Relaxed structures: amorphous SiO2/HfO2 with an oxide layer of 75% Na and 25% La

Each slab has the added oxide between SiO2 below and HfO2 above. Learned potentials melted, quenched and relaxed it. DFT then relaxed only its middle, for up to 12 steps.

A slab (Hf24La2Na6O102Si24), relaxed in r2SCAN:
158
Lattice="10.5 0 0 0 10.5 0 0 0 29" pbc="T T F"
O 4.413 2.258 5.462
O 3.94 5.146 5.512
O 2.058 3.404 5.651
O 4.41 7.723 5.766
O 2.868 0.084 5.923
O 1.858 6.798 5.921
O 5.436 10.142 5.853
Si 3.628 3.621 5.996
O 9.622 7.086 5.97
O 7.02 7.79 6.128
Si 4.308 0.776 6.211
O 0.536 1.276 6.16
Si 3.434 6.524 6.248
O 0.703 9.109 6.34
Si 5.616 8.594 6.417
O 10.113 3.799 6.492
Si 0.883 2.815 6.58
O 7.891 5.193 6.601
Si 0.564 7.515 6.598
Si 8.194 6.815 6.722
Si 1.424 10.497 6.659
O 8.135 2.381 7.313
Si 8.693 3.921 7.265
O 3.928 3.719 7.585
O 4.317 1.161 7.802
O 3.536 6.479 7.858
O 5.439 8.671 8.034
O 1.507 2.741 8.096
O 0.491 7.145 8.194
O 1.609 0.13 8.281
O 6.822 0.281 8.331
O 8.406 7.182 8.302
Si 4.563 2.6 8.539
Si 7.302 1.797 8.597
O 6.127 2.892 8.637
O 8.848 4.271 8.826
Si 1.221 1.483 9.083
Si 9.74 7.282 9.241
Si 6.03 9.64 9.184
Si 3.726 6.499 9.422
O 10.197 1.631 9.52
O 5.312 6.481 9.88
O 9.857 8.721 9.934
O 7.861 1.765 10.119
O 4.201 2.677 10.099
O 3.11 5.163 10.123
O 2.888 7.715 10.123
O 7.079 8.905 10.176
O 4.819 10.128 10.171
Si 8.945 4.673 10.367
O 9.697 6.132 10.391
O 2.044 1.462 10.506
O 7.388 4.923 10.942
Si 9.31 1.802 11.009
O 9.715 3.512 11.138
Si 6.129 5.921 11.18
Si 3.238 2.17 11.273
Si 10.076 9.265 11.442
O 10.145 0.339 11.534
Si 3.376 5.014 11.708
Si 2.439 7.906 11.68
Si 7.158 8.682 11.778
Si 4.607 10.08 11.786
O 0.938 8.453 11.949
O 4.998 5.067 12.033
O 6.636 7.17 12.08
O 4.118 1.114 12.203
O 2.903 3.517 12.165
O 8.694 8.83 12.292
O 3.51 8.992 12.264
O 2.682 6.378 12.372
O 6.074 9.743 12.43
O 8.54 1.864 12.495
La 6.585 2.616 13.068
Na 8.918 0.344 14.191
O 0.668 0.96 14.673
O 6.838 1.237 14.723
Na 2.797 6.18 14.676
Na 0.351 3.186 14.87
O 6.104 3.797 15.051
Na 3.162 1.91 15.591
O 2.409 4.147 15.569
O 1.597 8.106 15.564
O 4.663 7.414 15.669
O 9.424 4.553 15.841
Na 9.979 7.073 15.974
Hf 0.867 10.146 15.98
O 9.442 9.406 16.188
La 6.181 5.783 16.294
O 2.922 10.295 16.337
Hf 6.538 2.253 16.393
Hf 3.214 8.41 16.604
O 4.849 1.823 17.263
Hf 2.195 4.559 17.406
O 4.164 5.481 17.533
O 8.139 6.31 17.532
O 7.39 3.691 17.636
O 0.359 0.488 17.745
O 7.748 1.147 17.656
Hf 9.38 4.586 17.733
O 0.716 5.952 17.658
O 0.731 3.241 17.762
Hf 8.914 9.978 18.053
O 2.488 8.172 18.445
O 7.271 8.88 18.579
O 3.164 3.453 18.88
O 9.837 8.38 18.983
Hf 0.556 1.83 19.22
Hf 4.294 1.803 19.236
O 9.349 3.168 19.336
Hf 0.955 7.166 19.285
Hf 7.991 7.209 19.309
Hf 7.536 2.325 19.357
Hf 4.45 5.006 19.424
O 5.69 3.38 19.599
O 6.1 6.202 19.724
Na 4.962 8.721 19.684
O 9.382 0.689 19.8
O 5.989 0.792 19.824
O 2.482 0.964 19.753
O 2.544 5.842 19.844
O 9.606 5.959 19.805
O 4.279 2.034 21.45
O 7.78 2.033 21.45
O 0.778 2.036 21.452
O 0.778 7.286 21.459
O 4.278 7.284 21.454
O 7.783 7.283 21.457
O 7.782 4.758 21.649
O 0.781 10.009 21.649
O 4.281 10.008 21.646
O 7.784 10.007 21.649
O 0.781 4.76 21.652
O 4.279 4.76 21.65
Hf 2.531 0.623 21.934
Hf 6.033 0.621 21.934
Hf 9.532 0.623 21.936
Hf 2.53 5.874 21.942
Hf 6.032 5.872 21.941
Hf 9.531 5.874 21.943
Hf 0.78 3.287 23.038
Hf 4.28 3.284 23.035
Hf 7.781 3.284 23.036
Hf 0.781 8.539 23.042
Hf 4.281 8.537 23.038
Hf 7.783 8.536 23.04
O 2.533 1.992 23.405
O 6.031 1.992 23.403
O 9.528 1.991 23.408
O 2.536 7.243 23.414
O 6.028 7.244 23.409
O 9.529 7.241 23.418
O 2.529 4.433 23.465
O 6.031 4.433 23.463
O 9.531 4.432 23.465
O 2.53 9.685 23.462
O 6.032 9.685 23.461
O 9.533 9.683 23.465

A slab (Hf24La2Na6O102Si24), relaxed in r2SCAN:
158
Lattice="10.5 0 0 0 10.5 0 0 0 29" pbc="T T F"
O 0.461 9.756 5.44
O 0.655 1.933 5.545
O 9.621 7.134 5.635
O 3.019 0.403 5.872
O 9.746 4.379 5.939
Si 1.363 0.512 6.049
Si 9.87 8.713 6.133
O 8.379 9.39 6.123
Si 10.28 2.947 6.53
Si 9.252 5.818 6.582
O 5.738 10.232 6.552
Si 4.124 10.233 6.93
O 7.651 5.815 6.988
O 3.642 8.702 6.99
O 8.962 2.128 7.068
O 4.944 6.432 7.066
Si 7.14 9.61 7.18
O 2.16 6.698 7.529
O 0.056 8.493 7.586
O 1.25 0.537 7.665
Si 3.674 7.267 7.701
O 0.745 3.134 7.845
Si 6.43 6.566 7.78
O 6.796 8.162 7.844
O 10.139 5.967 7.939
Si 0.728 7.141 8.181
O 7.773 0.113 8.293
O 4.055 0.388 8.423
Si 8.644 1.46 8.52
Si 0.999 1.764 8.702
O 10.082 1.337 9.348
O 6.143 5.999 9.302
O 3.961 7.389 9.296
O 2.253 1.979 9.656
O 7.771 2.223 9.691
O 0.862 7.301 9.771
Si 3.31 0.7 9.854
Si 5.278 7.02 10.246
O 8.812 8.137 10.384
O 2.34 10.058 10.46
O 6.194 8.248 10.784
O 4.386 1.231 10.886
Si 10.228 7.538 10.987
O 7.644 10.475 11.032
Si 7.772 1.584 11.256
Si 7.654 8.886 11.256
Na 0.766 2.468 11.39
Na 2.218 5.935 11.392
O 4.752 6.122 11.478
O 10.068 6.151 11.718
O 0.433 8.742 11.821
Na 8.315 4.593 11.868
O 9.07 2.12 12.009
Si 1.654 9.795 11.975
O 6.443 2.045 12.108
Si 4.952 1.439 12.401
O 1.853 3.967 12.548
O 1.153 0.637 12.685
O 2.832 8.965 12.734
O 8.02 8.619 12.804
Si 5.074 6.111 13.104
O 5.024 10.441 13.053
O 4.033 2.491 13.222
O 6.603 5.578 13.394
O 4.868 7.646 13.54
Si 3.014 3.744 13.629
Na 0.141 5.21 13.588
O 3.961 5.113 13.691
Si 4.17 9.144 13.655
La 10.157 1.789 14.22
O 8.575 3.876 14.176
Si 8.104 9.121 14.352
O 8.613 0.179 14.64
Si 7.448 4.884 14.704
O 6.677 8.913 15.02
O 2.293 3.614 15.086
O 9.33 8.443 15.212
O 3.812 9.448 15.164
O 0.912 6.121 15.444
O 6.153 4.5 15.644
O 8.184 6.029 15.575
O 5.57 1.958 16.045
Na 2.32 8.244 16.223
O 0.505 0.668 16.277
Na 6.216 6.985 16.321
Hf 9.86 6.763 16.421
La 5.547 10.289 16.48
Si 5.587 3.39 16.697
Hf 1.937 4.819 16.745
Hf 9.301 10.079 16.79
O 3.229 6.304 17.083
O 7.902 0.976 17.289
O 4.111 3.745 17.324
O 0.112 8.366 17.431
O 7.747 8.878 17.497
O 0.841 3.085 17.602
O 0.138 5.492 17.768
O 6.724 3.464 17.966
O 3.835 8.73 18.006
Hf 1.353 1.169 18.149
O 3.458 1.188 18.338
O 6.896 6.526 18.505
O 10.102 0.092 18.653
Hf 7.208 1.618 18.987
Hf 3.577 6.647 19.001
O 2.256 4.89 19.06
O 6.037 10.331 19.119
Hf 3.666 3.307 19.297
Hf 0.175 4.117 19.32
Hf 7.09 8.377 19.254
Hf 0.315 8.824 19.405
Hf 6.968 4.859 19.503
O 4.846 5.097 19.539
Hf 3.904 9.918 19.498
O 1.879 10.152 19.531
O 8.917 4.959 19.66
O 8.81 2.335 19.842
O 1.9 7.538 19.845
O 5.424 2.413 19.905
O 1.732 2.496 19.867
O 5.146 7.863 19.936
O 8.956 7.992 19.899
O 0.107 3.753 21.504
O 3.604 3.754 21.502
O 7.106 3.755 21.502
O 0.11 9.006 21.498
O 3.607 9.004 21.5
O 7.11 9.006 21.499
O 0.107 1.226 21.698
O 3.606 1.227 21.695
O 7.109 1.229 21.696
O 0.104 6.477 21.698
O 3.607 6.478 21.697
O 7.105 6.477 21.697
Hf 1.856 2.341 21.986
Hf 5.357 2.342 21.984
Hf 8.858 2.343 21.987
Hf 1.856 7.591 21.982
Hf 5.356 7.593 21.983
Hf 8.854 7.591 21.984
Hf 0.105 5.005 23.088
Hf 3.606 5.005 23.087
Hf 7.104 5.005 23.086
Hf 0.107 10.253 23.085
Hf 3.606 10.255 23.084
Hf 7.107 10.256 23.084
O 1.857 0.901 23.512
O 5.356 0.901 23.509
O 8.856 0.902 23.513
O 1.857 3.709 23.459
O 5.356 3.709 23.456
O 8.858 3.71 23.459
O 1.856 6.151 23.509
O 5.356 6.151 23.511
O 8.853 6.151 23.512
O 1.856 8.96 23.453
O 5.359 8.961 23.454
O 8.857 8.96 23.455

A slab (Hf24La2Na6O102Si24), relaxed in r2SCAN:
158
Lattice="10.5 0 0 0 10.5 0 0 0 29" pbc="T T F"
O 3.448 8.718 5.4
O 6.03 9.548 5.53
O 0.634 7.739 5.555
O 8.596 8.468 5.888
O 4.009 0.845 5.996
Si 2.166 7.961 6.126
Si 4.506 9.771 6.111
O 7.993 0.663 6.161
O 9.42 3.087 6.28
Si 7.485 9.611 6.303
O 9.349 5.873 6.371
O 2.666 6.396 6.352
Si 9.773 7.464 6.444
O 10.472 0.589 6.546
O 3.148 3.468 6.464
Si 9.185 1.55 6.839
Si 3.411 1.947 7.059
Si 9.834 4.478 7.085
Si 2.521 4.906 7.06
O 0.948 4.583 7.234
O 1.863 9.152 7.24
Si 1.078 0.036 7.601
O 2.069 1.305 7.717
O 4.611 9.432 7.709
O 7.209 9.273 7.865
O 10.144 7.732 8.021
O 8.902 1.745 8.44
O 4.399 2.02 8.356
O 3.348 5.159 8.417
O 9.188 4.302 8.574
Si 5.838 8.989 8.663
O 0.243 10.16 8.941
O 5.655 7.423 9.052
Si 9.525 2.923 9.405
Si 10.275 8.652 9.355
O 0.654 2.938 9.556
O 5.662 10.213 9.741
Si 5.03 1.337 9.77
Si 3.645 5.213 9.974
O 8.871 8.817 10.169
O 6.249 2.16 10.312
O 0.826 7.964 10.328
Na 7.795 0.49 10.438
O 2.974 6.588 10.445
O 5.185 5.321 10.489
Si 5.786 6.832 10.568
Si 1.362 3.794 10.743
O 2.966 3.918 10.67
O 0.739 5.295 10.742
O 3.795 1.233 10.874
O 7.347 6.755 10.919
O 9.083 2.597 10.964
Si 1.497 6.732 11.116
Si 8.254 8.004 11.461
O 5.077 7.783 11.68
O 1.013 2.99 12.119
Na 6.443 3.31 12.148
O 7.265 9.128 12.146
Si 9.992 2.32 12.349
Si 3.699 0.784 12.429
O 9.327 7.371 12.392
O 10.224 0.713 12.556
O 2.288 0.035 12.672
O 1.689 6.884 12.664
O 4.943 10.283 12.711
Si 5.742 8.871 12.763
O 3.747 2.029 13.541
Si 0.907 0.081 13.564
O 9.502 3.085 13.629
Na 3.688 7.06 13.707
La 10.434 6.958 14.223
O 5.696 8.221 14.19
O 0.654 9.156 14.224
O 6.15 2.733 14.369
O 1.14 1.117 14.803
La 1.37 3.343 14.824
Si 4.733 2.296 14.895
O 2.054 5.763 15.024
Na 8.082 3.042 15.272
Na 7.257 8.987 15.55
O 4.633 0.868 15.768
O 3.983 3.393 15.908
O 9.089 7.75 15.929
Na 2.349 9.835 15.868
O 10.198 4.349 16.02
Si 2.367 6.406 16.422
O 3.37 7.678 16.381
O 1.034 6.706 17.379
O 3.037 5.383 17.498
O 8.643 2.307 17.618
O 5.966 9.334 17.608
Hf 4.87 0.682 17.706
O 5.986 2.485 17.67
Hf 9.664 7.807 17.712
O 8.591 9.711 17.681
O 0.695 2.38 17.754
O 5.686 5.95 17.83
O 0.613 9.504 17.751
Hf 9.743 4.03 17.866
O 8.807 5.865 17.88
Hf 4.541 3.991 17.966
Hf 4.68 7.792 18
Hf 9.873 0.701 18.18
O 3.458 9.8 18.216
O 3.533 2.076 18.355
Hf 7.256 5.905 19.223
Hf 7.243 2.432 19.267
Hf 1.914 2.596 19.316
Hf 1.931 5.93 19.265
O 3.155 7.533 19.318
O 8.309 7.746 19.342
Hf 1.862 9.24 19.28
Hf 7.273 9.475 19.267
O 8.316 4.106 19.487
O 0.572 4.3 19.549
O 5.892 0.659 19.642
O 3.134 4.245 19.567
O 0.886 0.674 19.721
O 8.525 0.733 19.679
O 5.824 4.109 19.692
O 0.611 7.623 19.744
O 5.841 7.776 19.739
O 1.764 2.444 21.385
O 7.014 2.434 21.386
O 1.766 5.932 21.38
O 7.016 5.936 21.383
O 1.766 9.435 21.384
O 7.017 9.43 21.385
O 4.489 2.433 21.579
O 9.737 2.438 21.576
O 4.491 5.933 21.576
O 9.74 5.936 21.573
O 4.49 9.432 21.576
O 9.742 9.438 21.578
Hf 0.354 0.689 21.869
Hf 5.605 0.683 21.869
Hf 0.357 4.187 21.866
Hf 5.605 4.185 21.868
Hf 0.357 7.684 21.864
Hf 5.609 7.683 21.869
Hf 3.02 2.435 22.967
Hf 8.271 2.435 22.969
Hf 3.021 5.932 22.964
Hf 8.274 5.934 22.966
Hf 3.022 9.432 22.966
Hf 8.272 9.433 22.968
O 1.728 0.69 23.338
O 6.977 0.684 23.339
O 1.729 4.19 23.342
O 6.98 4.187 23.339
O 1.73 7.684 23.336
O 6.981 7.685 23.342
O 4.168 0.681 23.392
O 9.418 0.686 23.394
O 4.171 4.183 23.392
O 9.421 4.185 23.392
O 4.17 7.683 23.392
O 9.422 7.683 23.389

A slab (Hf24La2Na6O102Si24), relaxed in r2SCAN:
158
Lattice="10.5 0 0 0 10.5 0 0 0 28" pbc="T T F"
O 0.962 0.732 5.109
O 6.463 9.793 5.056
O 8.982 10.395 5.117
O 3.79 0.089 5.338
O 8.366 7.775 5.294
O 9.45 2.54 5.358
O 7.145 3.904 5.437
Si 7.912 9.303 5.635
Si 9.97 1.032 5.717
O 9.337 5.275 5.667
O 4.889 5.607 5.74
O 4.597 8.189 5.784
Si 5.062 9.721 5.894
Si 2.286 0.317 5.974
O 4.737 3.018 5.98
Si 8.681 3.822 6.005
Si 5.747 4.28 6.172
Si 9.066 6.73 6.349
Si 4.341 6.861 6.645
O 0.046 7.358 6.679
O 1.889 9.407 6.685
O 2.49 1.681 6.847
O 2.732 6.909 6.99
Si 3.699 2.698 7.17
Si 1.471 7.931 7.243
O 9.979 0.842 7.333
O 7.829 9.237 7.269
O 5.452 10.163 7.433
O 8.748 3.639 7.625
O 8.011 6.479 7.608
O 3.157 4.156 7.71
O 6.177 4.528 7.723
O 5.326 6.929 7.955
O 0.675 4.201 8.349
Si 6.609 5.971 8.329
Si 6.807 9.943 8.323
O 4.516 2.015 8.389
O 7.707 0.743 8.806
Si 9.363 0.782 8.823
O 1.329 8.131 8.827
Si 9.761 3.735 8.903
Si 2.173 4.221 9.03
O 9.721 2.206 9.562
O 6.395 9.068 9.575
O 10.005 10.01 9.617
O 2.296 2.707 9.669
Na 3.528 7.173 9.734
Si 3.69 1.867 9.858
Na 6.485 2.74 9.858
O 6.639 5.915 9.922
O 3.105 0.351 10.005
O 9.3 4.814 10
O 2.536 5.351 10.028
Si 0.395 8.673 10.043
O 9.943 7.446 10.472
O 4.585 2.431 11.03
Si 9.646 5.968 11.142
O 4.197 8.813 11.079
O 1.478 9.144 11.138
Si 5.829 9.175 11.13
Si 2.956 9.856 11.312
Na 0.991 1.552 11.388
Si 6.755 6.322 11.527
O 6.166 0.06 11.764
O 6.475 7.869 11.798
Na 3.32 4.37 12.006
O 8.269 6.053 11.962
O 0.288 5.558 12.143
O 5.704 5.414 12.307
O 1.395 3.236 12.55
O 2.941 0.213 12.637
Si 0.61 4.372 13.278
La 5.051 1.382 13.406
O 6.151 3.378 13.808
O 2.597 7.982 13.846
Si 5.709 4.913 13.923
O 9.827 4.065 14.23
O 1.452 5.212 14.429
O 4.214 5.287 14.402
O 6.728 5.795 14.813
O 3.283 2.018 14.867
La 2.422 9.99 14.977
O 5.024 10.131 15.023
Hf 2.834 6.618 15.088
Na 7.966 2.856 15.194
O 0.249 9.484 15.538
Hf 10.413 5.166 15.936
O 7.351 8.459 15.946
Si 3.81 2.287 16.352
O 5.372 2.726 16.506
O 8.553 4.551 16.514
O 1.284 6.639 16.497
O 3.577 8.049 16.471
Hf 9.14 9.321 16.54
Hf 7.331 6.357 16.585
O 9.355 6.974 16.706
Hf 5.559 9.173 16.666
O 8.727 0.743 16.756
O 3.449 0.79 17.049
O 3.193 3.604 17.18
O 0.383 4.08 17.538
O 5.676 7.261 17.472
O 6.653 10.066 18.078
Hf 5.428 3.749 18.304
O 7.002 5.184 18.283
Hf 0.375 7.287 18.282
O 7.145 2.651 18.505
Hf 8.794 4.048 18.514
Hf 3.574 7.334 18.496
O 1.794 8.833 18.502
O 9.528 9.018 18.543
Hf 8.027 0.907 18.598
Hf 2.664 0.196 18.776
Hf 2.042 3.862 18.777
O 1.724 1.926 18.943
O 1.914 6.062 18.863
O 9.551 2.237 19.148
O 4.4 5.49 19.063
O 9.706 5.789 19.149
Na 7.056 8.015 19.143
O 4.294 9.193 19.051
O 4.452 2.295 19.197
O 3.142 0.45 20.736
O 8.395 0.456 20.722
O 3.143 3.939 20.743
O 8.395 3.952 20.722
O 3.145 7.438 20.735
O 8.398 7.449 20.719
O 0.42 0.452 20.931
O 5.666 0.452 20.92
O 0.421 3.95 20.935
O 5.668 3.95 20.925
O 5.669 7.448 20.916
O 0.423 7.452 20.927
Hf 4.548 2.2 21.222
Hf 9.805 2.202 21.214
Hf 4.551 5.698 21.221
Hf 9.806 5.702 21.21
Hf 4.552 9.198 21.213
Hf 9.807 9.202 21.211
Hf 1.888 0.448 22.323
Hf 7.136 0.452 22.305
Hf 1.886 3.947 22.327
Hf 7.14 3.952 22.307
Hf 1.888 7.447 22.32
Hf 7.139 7.451 22.302
O 3.179 2.192 22.7
O 5.987 2.201 22.741
O 8.427 2.205 22.679
O 0.735 5.702 22.747
O 3.178 5.696 22.695
O 5.988 5.705 22.741
O 8.427 5.705 22.674
O 0.737 9.199 22.748
O 3.179 9.193 22.684
O 5.988 9.202 22.734
O 8.427 9.202 22.672
O 0.736 2.199 22.751

A slab (Hf24La2Na6O102Si24), relaxed in r2SCAN:
158
Lattice="10.5 0 0 0 10.5 0 0 0 29" pbc="T T F"
O 3.967 4.629 5.441
O 3.258 1.998 5.676
O 1.226 3.705 5.732
O 4.621 7.228 5.774
Si 2.859 3.557 6.035
O 6.643 5.344 6.104
Si 5.016 5.669 6.188
O 6.356 9.007 6.438
O 9.648 1.973 6.504
O 9.304 4.615 6.484
O 8.404 7.239 6.542
O 3.869 9.921 6.492
Si 10.417 3.417 6.714
Si 4.815 8.59 6.707
O 8.76 9.915 6.665
Si 3.644 0.997 6.923
Si 8.084 5.656 6.868
Si 7.81 8.662 7.07
Si 8.967 0.831 7.453
O 5.014 1.647 7.511
O 2.965 3.715 7.647
O 4.716 5.544 7.765
O 7.546 1.38 8.011
O 2.458 1.23 8.065
O 0.539 3.223 8.233
O 4.599 8.04 8.237
O 2.336 6.853 8.421
O 8.011 5.58 8.497
Si 2.073 2.758 8.599
O 9.85 0.458 8.747
Si 6.07 1.26 8.658
Si 3.93 6.607 8.663
O 7.625 8.585 8.703
O 5.637 10.237 9.027
O 10.43 6.488 9.221
O 0.984 8.976 9.312
Si 1.257 7.347 9.537
Na 6.178 4.772 9.705
O 6.053 2.448 9.765
Si 9.148 5.627 9.763
Si 6.807 9.496 9.896
Si 10.353 10.002 9.975
O 2.547 2.888 10.107
O 4.284 6.189 10.187
O 9.413 4.173 10.328
O 9.187 9.053 10.692
O 6.965 0.379 10.934
O 8.438 6.493 10.938
O 1.919 6.874 10.982
O 6.65 8.354 11.011
O 0.324 0.548 11.073
Si 6.266 1.875 11.312
Si 8.224 7.984 11.539
Si 3.215 2.923 11.598
Si 3.329 6.165 11.569
O 4.685 2.158 11.791
O 3.313 4.535 11.913
La 9.793 2.541 11.959
O 7.296 2.651 12.226
O 2.193 2.19 12.575
O 3.92 6.92 12.816
Na 1.35 10.415 12.863
O 8.182 8.114 13.087
Na 5.775 8.259 13.216
O 0.334 4.035 13.596
O 9.934 1.104 13.986
Na 6.266 3.283 14.309
O 2.426 0.115 14.788
La 2.13 2.416 14.835
Na 9.461 8.187 14.798
Si 10.057 4.406 14.933
Na 3.523 6.202 14.94
O 9.149 5.768 14.979
O 5.394 1.282 15.109
O 8.916 3.235 15.185
Si 9.388 1.656 15.385
O 3.808 3.849 15.759
Si 2.33 9.505 15.893
O 7.97 1.014 15.952
O 3.629 8.498 15.988
O 0.873 8.772 15.987
O 0.661 4.387 16.152
O 6.83 4.752 16.198
Si 7.993 5.883 16.155
O 7.619 7.453 16.229
Si 6.362 0.962 16.276
O 0.178 1.75 16.402
O 6.142 10.167 17.303
O 6.021 2.125 17.543
O 8.771 5.261 17.511
O 2.394 10.033 17.53
O 2.421 2.129 17.634
Hf 4.078 3.383 17.587
O 9.282 10.055 17.77
Hf 0.676 3.315 17.882
Hf 7.654 8.705 17.948
O 2.219 7.484 18.005
O 5.767 7.636 17.998
O 9.428 7.611 17.959
Hf 3.981 8.534 18.005
Hf 0.5 8.822 18.036
Hf 7.442 3.733 18.105
O 9.2 2.668 18.216
O 2.662 4.562 18.334
O 5.447 4.56 18.513
O 0.365 4.926 19.219
Hf 5.87 0.839 19.343
Hf 2.402 0.866 19.264
Hf 9.295 0.907 19.296
Hf 9.3 6.155 19.34
Hf 2.094 6.103 19.405
Hf 5.917 6.232 19.432
O 4.167 10.068 19.351
O 0.649 10.24 19.479
O 7.522 10.19 19.532
O 4.118 2.136 19.714
O 0.726 2.193 19.735
O 7.615 4.974 19.686
O 7.381 2.231 19.805
O 4.017 7.113 19.779
O 7.586 7.514 19.755
O 0.517 7.446 19.864
O 2.313 1.021 21.467
O 5.81 1.023 21.465
O 9.308 1.021 21.462
O 2.312 6.271 21.465
O 5.806 6.272 21.467
O 9.311 6.27 21.463
O 2.314 3.548 21.658
O 5.807 3.549 21.66
O 9.312 3.546 21.658
O 2.313 8.798 21.659
O 5.809 8.8 21.657
O 9.31 8.798 21.658
Hf 0.563 2.432 21.946
Hf 4.06 2.431 21.95
Hf 7.559 2.433 21.947
Hf 0.561 7.684 21.944
Hf 4.061 7.681 21.948
Hf 7.56 7.683 21.947
Hf 2.312 5.018 23.049
Hf 9.312 5.018 23.046
Hf 2.313 10.267 23.05
Hf 5.811 10.269 23.049
Hf 9.312 10.271 23.047
Hf 5.81 5.017 23.051
O 0.557 1.064 23.419
O 4.064 1.062 23.425
O 7.563 1.062 23.422
O 0.558 6.312 23.416
O 4.061 6.311 23.423
O 7.562 6.309 23.417
O 0.564 3.87 23.473
O 4.059 3.868 23.48
O 7.56 3.868 23.473
O 0.563 9.122 23.471
O 4.062 9.119 23.476
O 7.56 9.12 23.473

A slab (Hf24La2Na6O102Si24), relaxed in r2SCAN:
158
Lattice="10.5 0 0 0 10.5 0 0 0 29" pbc="T T F"
O 2.502 4.258 5.34
O 5.231 5.897 5.562
O 10.445 3.09 5.758
Si 3.899 4.96 5.989
O 7.493 2.953 6.184
O 7.966 6.501 6.218
O 4.702 3.563 6.317
Si 1.437 3.488 6.353
Si 9.06 3.06 6.698
Si 6.396 6.218 6.706
O 0.376 6.528 6.731
O 2.119 2.193 7.017
O 3.147 6.063 6.962
Si 6.14 3.351 7.066
Si 9.309 6.097 7.101
O 9.16 4.525 7.343
O 6.425 4.864 7.643
O 5.918 7.503 7.561
O 9.197 1.808 7.732
O 1.319 4.409 7.713
Si 1.668 5.991 7.652
O 5.834 2.175 8.136
O 5.696 10.062 8.3
O 3.481 0.656 8.382
O 9.209 6.753 8.55
Si 2.323 1.757 8.569
Si 6.169 8.598 8.721
Si 5.029 0.92 8.8
O 7.749 8.847 8.912
O 0.892 1.212 9.091
O 1.892 6.64 9.132
Si 9.854 1.72 9.214
O 3.026 2.905 9.527
Na 5.793 5.746 9.665
Si 8.709 7.781 9.722
O 10.008 3.22 9.849
O 5.282 7.927 9.937
O 8.982 0.737 10.143
O 5.107 1.529 10.319
Si 2.352 6.114 10.617
O 9.739 8.712 10.566
O 7.88 6.835 10.769
Si 3.769 2.28 10.88
O 3.828 5.383 10.853
O 3.923 9.95 10.861
O 1.119 5.134 11.064
Si 4.162 8.464 11.135
Si 10.416 3.999 11.23
O 2.716 7.552 11.276
Si 9.373 10.183 11.355
O 2.548 1.504 11.521
O 9.013 4.676 11.667
O 6.296 5.134 11.846
O 0.321 0.189 11.917
Na 6.244 0.622 12.038
O 4.428 3.239 11.993
Si 7.84 5.744 12.006
Si 4.707 4.813 12.162
O 0.411 2.861 12.275
Si 1.219 1.449 12.403
Na 0.77 8.167 12.404
O 4.92 8.079 12.522
O 8.292 9.989 12.475
O 8.104 6.26 13.495
O 4.21 5.281 13.591
O 7.148 1.671 13.802
O 0.305 6.377 13.777
O 1.757 1.247 13.904
Si 4.897 8.688 14.04
O 1.62 9.115 14.152
O 4.011 10.062 14.159
Si 9.441 5.939 14.508
O 6.412 8.961 14.453
Si 2.451 10.397 14.593
Hf 7.628 0.113 14.69
O 4.267 7.482 14.966
Na 7.227 3.403 15.112
O 9.292 4.448 15.117
Si 4.298 5.842 15.145
La 1.377 7.454 15.706
O 9.361 0.137 15.761
O 5.668 5.297 15.81
O 9.344 6.906 15.834
Na 0.573 2.032 15.853
O 2.98 5.514 16.011
Na 7.1 7.384 15.99
O 2.274 0.283 16.134
O 6.55 0.484 16.336
La 9.419 5.023 17.5
O 7.442 3.497 17.572
O 3.417 8.553 17.609
Hf 9.484 10.091 17.648
O 1.023 3.634 17.685
O 0.967 6.257 17.697
O 0.654 8.867 17.674
O 7.741 8.885 17.713
O 4.143 3.523 17.797
Hf 5.839 4.757 17.841
O 4.286 0.546 18.111
Hf 2.571 5.035 18.139
Hf 2.375 10.29 18.08
Hf 6.252 10.421 18.147
O 0.403 0.945 18.164
O 7.202 6.214 18.171
O 4.443 6.081 18.386
O 8.159 0.842 18.564
Hf 0.83 2.525 19.331
Hf 0.678 7.587 19.332
Hf 3.962 7.769 19.316
Hf 4.193 2.24 19.356
Hf 7.611 2.569 19.367
O 9.486 6.501 19.434
Hf 7.851 7.702 19.358
O 2.433 1.273 19.569
O 5.889 8.762 19.641
O 6.001 1.319 19.653
O 9.455 3.449 19.709
O 2.379 6.479 19.683
O 2.473 3.791 19.831
O 5.951 3.873 19.782
O 9.463 9.044 19.761
O 2.332 9.066 19.851
O 0.674 2.611 21.47
O 4.172 2.611 21.47
O 7.674 2.614 21.469
O 0.675 7.862 21.472
O 4.173 7.862 21.473
O 7.677 7.863 21.472
O 0.68 5.139 21.667
O 4.179 5.138 21.666
O 7.679 5.14 21.664
O 0.678 10.387 21.666
O 4.178 10.387 21.666
O 7.678 10.389 21.663
Hf 2.428 4.023 21.956
Hf 5.929 4.025 21.954
Hf 9.429 4.025 21.954
Hf 2.427 9.274 21.958
Hf 5.928 9.275 21.955
Hf 9.428 9.275 21.956
Hf 0.678 1.36 23.054
Hf 4.179 1.36 23.054
Hf 7.679 1.361 23.052
Hf 0.68 6.61 23.056
Hf 4.18 6.608 23.056
Hf 7.68 6.609 23.055
O 2.425 2.653 23.429
O 5.926 2.655 23.425
O 9.425 2.655 23.425
O 2.425 7.903 23.431
O 5.926 7.904 23.428
O 9.428 7.904 23.429
O 2.429 0.212 23.48
O 5.93 0.213 23.479
O 9.428 0.213 23.48
O 2.431 5.462 23.481
O 5.931 5.463 23.48
O 9.43 5.463 23.48
